Relaxed structures from a DFT study of the gas-phase ligand exchange MoOCl3 + Al(CH3)3 → MoO(CH3)Cl2 + Al(CH3)2Cl

They can include metastable forms and fragments. Learned potentials proposed many of the starting structures.

A free molecule (1 C, 2 Cl, 3 H, 1 Mo and 1 O atoms, doublet), relaxed in ωB97X-D3(BJ):
8
pbc="F F F"
Mo -0.446 0.797 0.538
C 0.534 -0.659 -0.579
H 1.586 -0.742 -0.268
H 0.464 -0.435 -1.654
H 0.009 -1.604 -0.363
Cl -2.502 0.593 -0.378
Cl -0.086 -0.059 2.598
O 0.44 2.109 0.105

The products' complex (1 Al, 3 C, 3 Cl, 9 H, 1 Mo and 1 O atoms, doublet), relaxed in ωB97X-D3(BJ):
18
pbc="F F F"
Mo -1.736 0.545 0.616
Cl 0.249 1.155 -0.671
Cl -3.803 -0.423 0.618
Cl -0.853 -1.736 0.174
O -1.464 1.122 2.118
Al 1.233 -0.863 -0.138
C -2.585 2.172 -0.423
H -3.539 2.456 0.042
H -2.781 1.83 -1.453
H -1.898 3.031 -0.452
C 2.029 -0.632 1.616
H 2.936 -0.007 1.567
H 2.322 -1.601 2.054
H 1.333 -0.149 2.321
C 2.015 -1.607 -1.748
H 2.918 -1.051 -2.051
H 1.308 -1.583 -2.593
H 2.316 -2.658 -1.598

The reactants' complex (1 Al, 3 C, 3 Cl, 9 H, 1 Mo and 1 O atoms, doublet), relaxed in ωB97X-D3(BJ):
18
pbc="F F F"
Mo -0.868 1.644 0.944
Cl 0.813 3.122 0.501
Cl -1.684 3.108 2.505
Cl -3.008 1.249 0.26
O -0.234 0.255 1.69
Al 0.352 -0.736 0.151
C 2.286 -0.68 0.088
H 2.729 -1.364 0.832
H 2.666 0.333 0.3
H 2.675 -0.984 -0.899
C -0.855 -2.226 -0.115
H -0.748 -2.667 -1.121
H -1.907 -1.916 0.004
H -0.661 -3.032 0.612
C -0.385 0.924 -1.123
H 0.648 0.956 -1.513
H -0.997 0.149 -1.616
H -0.822 1.865 -1.499
